Relaxed structures from a DFT study of interstitial H in amorphous In-Ga-Zn oxide (In:Ga:Zn = 5:1:3)

They can include metastable forms and reference structures, such as a clean host or a free molecule. Learned potentials proposed many of the starting structures, and made any amorphous part.

A periodic cell (Ga8HIn40O96Zn24, charge +1), relaxed in r2SCAN:
169
Lattice="13.0195 0 0 0 13.0195 0 0 0 13.0195" pbc="T T T"
O 10.785 10.525 0.072
In 1.04 0.962 0.157
In 12.768 6.331 0.219
O 0.562 8.437 0.245
O 5.418 0.724 0.332
O 6.972 8.061 0.412
O 9.454 2.406 0.524
In 8.969 7.425 0.482
O 11.065 7.386 0.455
In 2.757 8.647 0.488
O 12.019 0.543 0.599
In 7.841 3.936 0.717
In 3.814 12.292 0.658
In 11.52 2.813 0.773
O 5.689 4.349 0.787
Ga 6.183 9.667 0.857
O 2.561 10.679 0.862
In 5.462 6.731 0.979
O 0.531 2.675 1.231
In 1.911 4.219 1.244
In 11.828 9.201 1.373
Zn 9.026 0.721 1.504
Zn 9.325 10.843 1.486
O 4.725 8.858 1.624
O 7.329 10.916 1.655
O 2.139 0.213 1.851
O 9.61 8.995 2.021
O 0.255 5.622 2.106
Zn 5.452 1.1 2.237
O 3.19 2.804 2.202
Zn 1.654 11.302 2.449
Zn 12.028 12.785 2.397
O 2.312 7.983 2.51
O 12.738 10.929 2.513
O 10.074 12.404 2.544
O 10.993 3.57 2.649
O 8.821 6.272 2.569
H 2.849 6.431 2.576
O 7.467 0.616 2.679
O 2.92 5.44 2.714
O 7.902 3.861 2.753
In 4.722 4.227 2.784
O 4.756 12.389 2.818
O 5.622 6.141 2.912
Ga 1.912 1.774 3.197
Zn 0.688 7.293 3.236
Ga 9.582 4.512 3.375
O 12.04 8.381 3.36
O 0.188 0.84 3.542
O 5.562 2.449 3.52
In 6.565 11.577 3.529
In 10.028 7.684 3.619
In 3.787 8.972 3.595
Zn 7.282 5.903 3.717
In 12.492 4.519 3.793
In 7.607 2.164 4.05
O 1.177 3.364 4.06
O 2.56 10.711 4.105
O 10.754 5.745 4.273
O 5.513 9.989 4.386
Zn 9.635 12.161 4.397
Zn 3.489 12.351 4.429
In 12.487 10.214 4.497
O 2.996 1.188 4.724
O 9.138 3.366 4.901
In 2.286 4.895 4.943
O 0.679 6.195 4.865
O 4.255 4.375 4.987
O 7.805 12.243 5.097
O 4.145 7.551 5.179
O 10.534 10.628 5.245
Ga 12.846 0.578 5.28
O 10.929 0.556 5.498
In 4.672 2.353 5.476
O 9.135 7.902 5.48
O 6.993 5.614 5.601
O 0.797 9.117 5.587
O 0.15 11.853 5.802
O 6.731 2.321 5.937
O 11.763 3.859 5.938
Zn 10.412 2.369 5.99
Zn 5.043 5.966 5.963
Zn 10.836 5.688 6.199
In 5.244 8.985 6.229
Zn 0.495 7.435 6.389
O 0.574 1.627 6.608
In 1.834 10.581 6.589
O 3.288 12.186 6.595
In 7.822 3.954 6.669
Zn 8.002 6.95 6.828
O 1.565 4.462 6.94
In 10.287 8.857 6.87
Ga 7.367 12.025 6.89
In 10.99 11.989 6.969
Ga 0.114 3.378 7.061
O 11.662 7.169 7.18
O 6.279 10.574 7.23
In 2.412 0.91 7.272
O 9.274 5.36 7.343
O 3.947 2.252 7.404
O 3.58 9.598 7.414
O 6.331 7.713 7.474
O 9.315 2.527 7.616
O 11.609 10.108 7.685
O 6.38 0.259 7.807
O 4.429 5.475 7.799
O 8.997 11.898 7.793
Zn 4.55 11.349 7.897
O 1.283 7.578 8.196
Zn 7.719 1.616 8.304
O 8.871 8.401 8.376
O 6.864 3.465 8.62
In 2.155 5.619 8.573
O 12.06 12.748 8.555
O 12.182 3.134 8.661
In 10.301 4.095 8.743
Zn 7.018 9.305 8.677
In 4.732 3.586 8.835
O 1.47 10.663 8.766
In 12.36 7.183 9.241
O 1.782 0.697 9.291
In 5.386 6.785 9.271
In 2.85 8.818 9.284
In 12.415 10.844 9.406
Zn 5.7 0.339 9.652
In 12.558 1.323 9.699
O 7.448 6.335 9.707
O 5.149 8.855 9.723
Ga 8.685 11.837 9.675
O 2.787 3.947 9.754
O 0.356 5.493 9.786
O 4.389 11.851 9.787
O 10.495 6.108 9.873
O 3.279 6.825 9.94
Ga 8.997 7.292 9.86
O 7.914 0.528 10.034
O 7.326 10.688 10.029
O 4.803 1.909 10.376
O 10.289 11.238 10.411
In 2.283 11.811 10.427
O 9.336 3.616 10.516
In 7.351 4.447 10.526
O 12.179 8.918 10.455
O 5.285 4.915 10.629
In 2.667 2.054 10.704
Zn 5.503 10.439 10.765
O 10.939 1.117 11.049
Zn 0.272 4.174 11.151
O 2.462 9.703 11.192
O 0.609 2.23 11.323
O 0.13 11.592 11.306
Zn 10.41 9.499 11.361
In 8.969 1.664 11.493
In 3.323 5.349 11.491
O 9.129 8.162 11.457
Zn 10.189 5.113 11.613
Zn 0.57 9.62 11.727
O 2.657 0.201 12.023
O 7.201 2.856 11.99
In 11.145 12.341 12.086
In 5.168 2.67 12.424
O 3.224 3.342 12.429
O 11.761 4.481 12.464
O 1.397 5.291 12.481
O 8.538 5.497 12.581
O 5.532 10.982 12.667
O 8.748 12.835 12.77
O 3.766 6.878 12.883
Zn 6.921 12.369 13.017

A periodic cell (Ga8HIn40O96Zn24, charge +1), relaxed in HSE06:
169
Lattice="13.0195 0 0 0 13.0195 0 0 0 13.0195" pbc="T T T"
Zn 6.907 12.364 0.005
O 10.798 10.528 0.078
In 1.039 0.978 0.153
In 12.768 6.333 0.232
O 0.575 8.439 0.249
O 5.397 0.722 0.334
O 6.984 8.056 0.438
O 9.458 2.412 0.516
In 8.985 7.427 0.488
O 11.081 7.4 0.458
In 2.757 8.63 0.527
O 12.033 0.536 0.588
In 3.801 12.302 0.649
In 7.829 3.937 0.699
In 11.507 2.832 0.774
O 5.684 4.322 0.775
Ga 6.188 9.664 0.867
O 2.595 10.665 0.852
In 5.462 6.747 0.979
O 0.508 2.688 1.195
In 1.879 4.228 1.257
In 11.833 9.203 1.376
Zn 9.027 0.72 1.507
Zn 9.333 10.84 1.497
O 4.737 8.848 1.639
O 7.328 10.905 1.681
O 2.139 0.211 1.831
O 9.626 8.99 2.025
O 0.248 5.627 2.112
Zn 5.486 1.071 2.249
O 3.147 2.819 2.194
Zn 1.665 11.288 2.432
Zn 12.04 12.779 2.386
O 2.326 7.979 2.529
O 12.747 10.922 2.52
O 10.08 12.405 2.547
O 10.997 3.598 2.642
O 8.832 6.292 2.61
H 2.847 6.423 2.585
O 7.482 0.644 2.702
O 7.917 3.886 2.726
O 2.906 5.437 2.709
In 4.691 4.223 2.754
O 4.775 12.375 2.829
O 5.615 6.111 2.882
Ga 1.914 1.77 3.205
Zn 0.692 7.293 3.249
Ga 9.589 4.539 3.366
O 12.047 8.394 3.359
O 0.203 0.83 3.549
O 5.543 2.47 3.492
In 6.558 11.545 3.546
In 10.045 7.696 3.629
In 3.797 8.97 3.607
Zn 7.265 5.908 3.711
In 12.487 4.53 3.796
In 7.587 2.222 4.021
O 1.157 3.367 4.054
O 2.573 10.703 4.084
O 10.772 5.757 4.275
O 5.514 9.971 4.404
Zn 9.638 12.155 4.401
Zn 3.485 12.345 4.429
In 12.491 10.224 4.501
O 3.017 1.193 4.704
O 9.129 3.385 4.882
O 0.695 6.195 4.876
O 4.23 4.38 4.976
In 2.265 4.868 4.956
O 7.802 12.189 5.095
O 4.162 7.563 5.183
Ga 12.853 0.577 5.286
O 10.558 10.64 5.253
O 10.942 0.563 5.513
In 4.667 2.371 5.455
O 9.175 7.91 5.492
O 6.993 5.615 5.602
O 0.783 9.14 5.612
O 0.153 11.856 5.802
O 6.716 2.354 5.898
O 11.767 3.862 5.939
Zn 10.403 2.383 5.971
Zn 5.036 5.96 5.961
Zn 10.836 5.696 6.202
In 5.234 8.983 6.247
Zn 0.508 7.445 6.399
O 0.596 1.633 6.601
In 1.815 10.593 6.614
O 3.261 12.192 6.603
In 7.819 3.954 6.659
Zn 8.002 6.957 6.814
In 10.298 8.846 6.902
Ga 7.367 12.013 6.89
O 1.551 4.466 6.954
In 10.986 11.997 6.975
Ga 0.106 3.372 7.065
O 11.673 7.171 7.199
O 6.265 10.576 7.233
In 2.419 0.92 7.288
O 9.273 5.347 7.34
O 3.948 2.258 7.383
O 3.563 9.597 7.42
O 6.33 7.715 7.475
O 9.303 2.54 7.599
O 11.576 10.127 7.705
O 6.399 0.266 7.795
O 4.432 5.474 7.805
O 8.996 11.906 7.793
Zn 4.532 11.34 7.894
O 1.294 7.566 8.211
Zn 7.734 1.614 8.313
O 8.872 8.38 8.383
O 6.848 3.461 8.601
In 2.15 5.611 8.589
O 12.054 12.754 8.562
O 12.157 3.123 8.652
In 10.284 4.087 8.739
Zn 7.017 9.302 8.676
In 4.718 3.587 8.824
O 1.453 10.679 8.758
In 12.366 7.168 9.248
O 1.793 0.701 9.292
In 5.389 6.774 9.27
In 2.858 8.803 9.283
In 12.414 10.848 9.405
Zn 5.681 0.343 9.623
In 12.541 1.328 9.703
O 7.443 6.323 9.734
O 5.149 8.836 9.723
Ga 8.688 11.841 9.674
O 2.79 3.943 9.752
O 0.358 5.49 9.793
O 4.384 11.85 9.782
O 10.493 6.095 9.865
O 3.284 6.812 9.943
Ga 8.995 7.274 9.869
O 7.936 0.534 10.034
O 7.327 10.695 10.018
O 4.795 1.911 10.368
O 12.186 8.908 10.437
O 10.285 11.241 10.423
In 2.277 11.812 10.413
O 9.321 3.611 10.506
In 7.333 4.417 10.491
O 5.282 4.909 10.613
In 2.665 2.057 10.702
Zn 5.505 10.434 10.757
O 10.935 1.103 11.054
O 2.46 9.72 11.148
Zn 0.279 4.18 11.173
O 0.609 2.227 11.304
O 0.123 11.576 11.293
Zn 10.42 9.497 11.362
In 8.972 1.655 11.502
In 3.332 5.346 11.497
O 9.146 8.149 11.461
Zn 10.18 5.104 11.607
Zn 0.585 9.6 11.708
O 2.636 0.196 12.017
O 7.199 2.859 11.979
In 11.17 12.331 12.081
In 5.167 2.662 12.414
O 3.233 3.341 12.409
O 11.761 4.494 12.47
O 1.404 5.302 12.499
O 8.57 5.502 12.626
O 5.544 10.966 12.671
O 8.725 12.848 12.78
O 3.777 6.887 12.882

A periodic cell (Ga8HIn40O96Zn24, charge -1), relaxed in r2SCAN:
169
Lattice="13.0195 0 0 0 13.0195 0 0 0 13.0195" pbc="T T T"
O 5.51 0.568 0.108
O 10.832 10.473 0.108
In 12.873 6.325 0.173
O 0.562 8.462 0.201
In 1.289 1.13 0.29
In 2.756 8.913 0.312
O 12.212 0.534 0.619
O 9.549 2.322 0.59
In 8.966 7.305 0.566
O 11.112 7.251 0.559
O 6.964 7.973 0.578
In 11.625 2.756 0.68
O 3.97 5.171 0.721
In 3.863 12.38 0.657
In 7.896 3.699 0.795
Ga 6.274 9.641 0.907
O 2.501 10.873 0.868
In 2.077 4.242 0.98
In 5.161 6.904 0.988
O 5.886 3.157 1.19
O 0.575 2.79 1.412
In 11.834 9.109 1.405
Zn 9.095 0.645 1.538
Zn 9.369 10.804 1.537
O 4.717 8.962 1.659
O 7.391 10.921 1.683
O 2.356 0.548 2.038
Zn 5.735 1.256 1.986
O 0.707 5.819 2.039
O 9.672 8.961 2.047
O 11.132 3.982 2.309
Zn 12.137 12.719 2.375
O 8.907 6.286 2.55
O 2.178 8.618 2.521
Zn 1.635 10.664 2.567
O 12.723 10.84 2.574
O 10.151 12.355 2.573
O 4.854 12.523 2.646
O 7.546 0.689 2.704
O 2.815 3.414 2.718
In 4.73 4.132 2.699
O 7.913 3.958 2.847
O 5.598 6.012 2.779
Ga 1.652 2.051 3.316
Ga 9.691 4.392 3.358
Zn 0.956 7.45 3.355
O 12.087 8.307 3.416
In 12.623 4.802 3.53
Zn 7.3 5.849 3.538
In 6.604 11.757 3.495
O 0.076 0.908 3.568
O 5.458 2.293 3.638
In 10.096 7.615 3.626
In 3.915 9.164 3.603
Zn 3.269 12.757 3.814
In 7.547 2.237 4.161
O 2.709 10.927 4.19
O 5.684 10.106 4.349
O 10.779 5.634 4.356
Zn 9.635 12.274 4.428
O 9.473 2.919 4.514
O 0.788 3.411 4.457
In 12.358 10.175 4.577
O 2.789 1.341 4.837
O 4.123 4.448 4.92
O 0.74 6.256 4.885
O 4.339 7.699 5.062
O 7.797 12.437 5.132
Ga 12.74 0.586 5.294
O 10.425 10.64 5.283
In 2.13 4.753 5.406
O 6.967 5.652 5.42
In 4.597 2.438 5.515
O 9.197 7.92 5.461
O 0.871 9.162 5.509
O 10.845 0.528 5.579
Zn 5.001 5.998 5.748
O 0.087 11.851 5.756
O 6.674 2.573 6.02
Zn 10.227 2.33 6.121
In 5.326 9.133 6.19
Zn 10.678 5.736 6.278
Zn 0.499 7.542 6.429
In 1.91 10.725 6.435
Zn 7.935 6.954 6.55
O 0.335 1.542 6.737
O 11.351 3.926 6.687
H 2.862 6.046 6.795
O 3.219 12.322 6.811
In 10.215 8.875 6.943
Ga 7.352 12.139 6.906
In 10.944 11.981 7.01
In 7.327 4.223 7.06
In 2.315 1.066 7.242
O 11.621 7.208 7.161
O 1.425 4.085 7.266
O 3.585 9.633 7.31
O 6.274 10.69 7.263
O 3.872 2.403 7.44
Ga 12.885 3.227 7.366
O 9.029 5.444 7.392
O 6.499 7.895 7.395
O 11.648 10.089 7.62
O 9.143 2.557 7.67
O 5.351 5.234 7.701
O 6.35 0.338 7.84
O 8.958 11.86 7.835
Zn 4.499 11.404 7.926
O 1.179 7.658 8.288
Zn 7.694 1.615 8.431
In 2.015 5.612 8.582
O 8.947 8.547 8.574
O 11.966 12.706 8.627
In 10.239 4.063 8.697
Zn 7.095 9.425 8.655
O 1.478 10.664 8.723
O 6.857 3.348 8.964
In 4.738 3.563 8.996
In 5.515 6.898 9.042
O 12.145 3.057 9.07
In 12.247 7.204 9.231
In 2.841 8.835 9.186
O 1.71 0.732 9.305
In 12.423 10.793 9.368
O 5.122 8.904 9.58
Zn 5.691 0.266 9.706
O 0.26 5.524 9.729
O 3.468 6.74 9.651
Ga 8.691 11.8 9.728
O 4.391 11.794 9.842
In 12.565 1.184 9.86
O 2.84 4.045 9.912
O 10.428 6.097 9.878
O 7.364 6.362 9.884
Ga 8.953 7.289 9.923
O 7.895 0.455 10.099
O 7.324 10.671 10.117
O 4.708 1.813 10.342
In 2.262 11.801 10.395
O 9.378 3.603 10.546
O 12.082 8.906 10.453
O 10.282 11.215 10.462
In 2.601 2.037 10.719
In 7.384 4.468 10.74
Zn 5.472 10.348 10.792
Zn 0.217 4.12 11
O 5.272 4.574 11.07
O 2.389 9.688 11.137
O 10.947 1.074 11.191
O 0.091 11.561 11.25
O 0.574 2.218 11.442
Zn 10.33 9.498 11.394
In 8.986 1.617 11.51
Zn 10.216 5.059 11.638
In 3.469 5.621 11.554
O 9.137 8.082 11.572
Zn 0.481 9.611 11.673
O 2.616 0.078 12.015
O 7.268 2.744 11.993
In 11.209 12.295 12.171
In 5.139 2.62 12.32
O 1.46 5.329 12.265
O 11.844 4.483 12.428
O 3.942 7.518 12.413
O 3.043 2.702 12.699
O 8.513 5.346 12.653
O 5.594 10.843 12.661
O 8.817 12.766 12.8
Zn 6.975 12.273 12.894

A periodic cell (Ga8HIn40O96Zn24, charge -1), relaxed in HSE06:
169
Lattice="13.0195 0 0 0 13.0195 0 0 0 13.0195" pbc="T T T"
O 5.48 0.56 0.123
O 10.834 10.478 0.111
In 12.877 6.325 0.192
O 0.565 8.464 0.208
In 1.264 1.14 0.276
In 2.76 8.908 0.315
O 12.207 0.539 0.613
O 9.556 2.33 0.586
In 8.979 7.294 0.566
O 11.122 7.261 0.551
O 6.98 7.953 0.605
In 11.615 2.776 0.698
O 3.963 5.18 0.725
In 3.817 12.434 0.697
In 7.896 3.694 0.773
Ga 6.294 9.627 0.917
O 2.552 10.857 0.873
In 2.081 4.229 0.964
In 5.163 6.908 0.995
O 5.891 3.159 1.166
O 0.566 2.801 1.368
In 11.831 9.114 1.4
Zn 9.084 0.651 1.549
Zn 9.374 10.806 1.557
O 4.739 8.947 1.669
O 7.392 10.906 1.723
O 2.335 0.529 2.011
Zn 5.744 1.265 1.995
O 0.702 5.811 2.043
O 9.687 8.956 2.049
O 11.15 3.965 2.344
Zn 12.145 12.733 2.377
O 2.193 8.611 2.515
O 8.932 6.294 2.568
Zn 1.639 10.653 2.552
O 12.729 10.847 2.576
O 10.154 12.365 2.582
O 7.546 0.715 2.735
O 2.834 3.362 2.659
In 4.718 4.134 2.663
O 4.859 12.544 2.669
O 7.934 3.974 2.809
O 5.596 5.995 2.765
Ga 1.678 2.047 3.336
Zn 0.953 7.449 3.338
Ga 9.701 4.418 3.355
O 12.092 8.327 3.404
In 12.637 4.805 3.542
Zn 7.299 5.848 3.519
In 6.592 11.752 3.506
O 0.093 0.921 3.582
O 5.457 2.342 3.626
In 10.115 7.626 3.63
In 3.918 9.165 3.595
Zn 3.276 12.733 3.841
In 7.529 2.296 4.141
O 2.703 10.91 4.185
O 0.836 3.442 4.442
O 10.806 5.647 4.354
O 5.658 10.116 4.361
Zn 9.638 12.266 4.438
O 9.435 2.975 4.533
In 12.365 10.192 4.571
O 2.814 1.34 4.822
O 4.086 4.464 4.9
O 0.748 6.273 4.885
O 4.335 7.711 5.053
O 7.795 12.379 5.131
Ga 12.75 0.588 5.305
O 10.452 10.647 5.289
In 2.123 4.79 5.442
O 6.972 5.653 5.41
In 4.58 2.475 5.494
O 9.238 7.915 5.472
O 0.84 9.185 5.544
O 10.858 0.535 5.593
Zn 5.01 5.999 5.716
O 0.092 11.858 5.758
O 6.649 2.599 5.995
Zn 10.214 2.338 6.108
In 5.303 9.135 6.19
Zn 10.679 5.733 6.28
Zn 0.509 7.547 6.444
Zn 7.939 6.957 6.537
In 1.894 10.724 6.456
O 0.37 1.562 6.725
O 11.348 3.921 6.689
H 2.862 6.058 6.818
O 3.195 12.316 6.816
Ga 7.348 12.124 6.905
In 10.233 8.856 6.966
In 10.941 11.984 7.016
In 7.316 4.221 7.054
O 11.63 7.202 7.185
In 2.326 1.06 7.265
O 1.387 4.135 7.278
O 3.568 9.627 7.314
O 6.257 10.687 7.253
O 3.858 2.418 7.419
Ga 12.879 3.228 7.372
O 9.017 5.428 7.385
O 6.482 7.89 7.371
O 11.614 10.105 7.647
O 9.126 2.562 7.657
O 5.351 5.229 7.701
O 6.362 0.334 7.837
O 8.959 11.872 7.829
Zn 4.481 11.385 7.926
O 1.188 7.649 8.313
Zn 7.698 1.615 8.448
In 2.012 5.613 8.615
O 8.934 8.509 8.557
Zn 7.094 9.417 8.629
O 11.976 12.707 8.624
In 10.219 4.047 8.685
O 1.475 10.666 8.736
O 6.841 3.35 8.954
In 4.73 3.56 8.987
In 5.517 6.893 9.024
O 12.117 3.042 9.055
In 12.249 7.188 9.242
In 2.847 8.823 9.193
O 1.713 0.732 9.311
In 12.428 10.799 9.368
O 5.116 8.886 9.57
Zn 5.668 0.262 9.682
O 3.481 6.728 9.662
Ga 8.696 11.804 9.721
O 0.26 5.525 9.753
O 4.38 11.783 9.841
In 12.554 1.189 9.856
O 2.849 4.037 9.908
O 10.42 6.088 9.866
O 7.35 6.352 9.893
Ga 8.944 7.272 9.926
O 7.916 0.457 10.1
O 7.331 10.671 10.077
O 4.699 1.812 10.333
O 12.084 8.899 10.435
In 2.26 11.791 10.407
O 9.365 3.596 10.533
O 10.276 11.216 10.47
In 2.599 2.035 10.717
In 7.374 4.452 10.726
Zn 5.495 10.337 10.778
Zn 0.224 4.13 11.033
O 5.271 4.556 11.081
O 2.39 9.678 11.129
O 10.941 1.045 11.18
O 0.086 11.54 11.249
O 0.574 2.218 11.419
Zn 10.334 9.494 11.392
In 8.992 1.604 11.519
Zn 10.213 5.047 11.622
In 3.484 5.618 11.564
O 9.145 8.069 11.57
Zn 0.485 9.583 11.656
O 2.586 0.076 12.019
O 7.273 2.736 11.982
In 11.223 12.285 12.167
In 5.143 2.61 12.309
O 1.468 5.342 12.279
O 11.838 4.495 12.444
O 3.936 7.509 12.434
O 5.656 10.804 12.647
O 3.05 2.705 12.675
O 8.522 5.339 12.656
O 8.792 12.784 12.818
Zn 6.957 12.268 12.907

A periodic cell (Ga8HIn40O96Zn24, charge +1), relaxed in r2SCAN:
169
Lattice="13.0195 0 0 0 13.0195 0 0 0 13.0195" pbc="T T T"
O 5.492 0.513 0.137
O 10.789 10.471 0.1
In 1.131 1.114 0.183
In 12.877 6.377 0.186
O 0.543 8.481 0.352
O 9.493 2.296 0.509
O 12.09 0.549 0.595
O 11.08 7.224 0.62
In 8.972 7.26 0.569
In 11.54 2.778 0.72
In 7.863 3.693 0.748
O 6.998 7.898 0.728
O 3.884 5.181 0.824
In 3.767 12.557 0.775
In 2.003 4.204 1.025
Ga 6.353 9.57 0.968
O 2.664 10.829 0.961
In 5.128 6.892 1.147
O 5.841 3.142 1.156
O 0.521 2.73 1.433
In 11.802 9.128 1.418
Zn 9.033 0.628 1.462
Zn 9.342 10.797 1.508
O 7.343 10.97 1.649
O 4.753 8.974 1.728
H 1.784 8.565 1.753
O 2.134 0.406 1.952
Zn 5.722 1.286 2.004
O 0.568 5.698 2.065
O 9.628 8.963 2.062
Zn 11.988 12.74 2.36
O 10.968 3.706 2.511
O 12.735 10.901 2.531
Zn 1.593 11.437 2.475
O 2.191 8.226 2.577
O 10.061 12.359 2.557
O 7.522 0.691 2.689
In 4.676 4.105 2.688
O 8.85 6.245 2.677
O 7.905 3.866 2.804
O 4.768 12.645 2.806
O 2.7 3.438 2.86
O 5.579 5.944 2.875
Ga 1.59 1.914 3.285
Ga 9.584 4.498 3.426
Zn 0.765 7.308 3.41
O 12.057 8.337 3.431
In 12.513 4.661 3.535
In 6.553 11.776 3.496
O 0.084 0.742 3.583
O 5.435 2.354 3.642
In 3.755 9.23 3.589
Zn 7.243 5.811 3.687
In 10.051 7.66 3.665
In 7.532 2.208 4.129
O 2.549 10.928 4.125
O 10.824 5.69 4.34
O 5.509 10.207 4.362
Zn 9.638 12.198 4.429
Zn 3.468 12.617 4.364
O 0.607 3.206 4.454
In 12.458 10.21 4.524
O 2.772 1.36 4.84
O 9.143 3.361 4.942
O 0.777 6.113 4.914
O 4.12 4.465 4.994
O 4.248 7.705 5.031
In 2.098 4.499 5.105
O 7.808 12.384 5.1
Ga 12.769 0.622 5.342
O 10.51 10.633 5.265
In 4.623 2.448 5.545
O 9.141 7.899 5.504
O 0.867 9.124 5.522
O 10.864 0.566 5.559
O 6.906 5.602 5.579
O 0.1 11.872 5.83
Zn 4.941 6.033 5.867
O 6.686 2.388 6.023
Zn 10.315 2.341 6.104
In 5.304 9.09 6.149
Zn 10.768 5.737 6.265
Zn 0.532 7.459 6.389
In 1.861 10.674 6.497
O 11.437 3.914 6.647
O 3.289 12.301 6.585
In 7.762 4.005 6.749
Zn 7.952 6.93 6.742
O 0.397 1.603 6.774
In 10.251 8.854 6.92
Ga 7.385 12.094 6.881
In 11.002 11.96 6.997
O 1.514 4.334 7.126
In 2.345 0.996 7.241
O 11.678 7.21 7.168
O 6.323 10.622 7.208
Ga 0.006 3.347 7.335
O 3.596 9.676 7.286
O 3.868 2.35 7.448
O 9.154 5.44 7.401
O 6.364 7.787 7.403
O 9.196 2.524 7.695
O 11.635 10.064 7.68
O 6.322 0.263 7.8
O 4.459 5.483 7.819
Zn 4.566 11.432 7.832
O 8.999 11.867 7.794
O 1.318 7.577 8.183
Zn 7.603 1.651 8.345
O 8.883 8.415 8.467
Zn 7.084 9.352 8.599
O 12.03 12.674 8.616
O 6.797 3.516 8.708
In 10.326 4.076 8.707
In 2.154 5.61 8.667
O 1.48 10.652 8.713
In 4.689 3.604 8.943
O 12.251 3.12 9.031
In 5.389 6.9 9.143
In 2.847 8.859 9.142
In 12.313 7.203 9.227
O 1.745 0.713 9.287
In 12.415 10.765 9.427
O 5.083 8.935 9.563
Zn 5.705 0.292 9.684
O 0.313 5.533 9.73
Ga 8.715 11.808 9.677
In 12.548 1.215 9.789
O 7.313 6.367 9.844
O 4.392 11.826 9.758
O 10.452 6.1 9.889
O 3.343 6.856 9.904
Ga 8.94 7.257 9.915
O 7.872 0.463 10.021
O 2.807 4.002 9.955
O 7.38 10.633 10.042
O 4.72 1.834 10.319
O 10.289 11.168 10.431
In 2.263 11.848 10.352
O 9.36 3.604 10.501
O 12.184 8.872 10.51
In 7.359 4.445 10.618
In 2.607 2.03 10.733
Zn 5.558 10.434 10.665
Zn 0.229 4.149 11.023
O 5.249 4.589 11.04
O 10.909 1.028 11.085
O 2.443 9.773 11.1
O 0.114 11.525 11.301
In 8.96 1.608 11.449
O 0.555 2.21 11.397
Zn 10.363 9.448 11.396
Zn 10.21 5.045 11.631
O 9.125 8.066 11.557
In 3.471 5.636 11.664
Zn 0.564 9.611 11.834
O 7.234 2.755 11.918
O 2.584 0.08 12.017
In 11.168 12.279 12.124
In 5.127 2.627 12.283
O 1.449 5.324 12.315
O 4.196 7.498 12.428
O 11.83 4.476 12.466
O 5.508 10.609 12.623
O 8.525 5.336 12.653
O 8.748 12.734 12.741
O 3.03 2.671 12.754
In 3.525 9.355 12.863
Zn 6.91 12.213 12.92
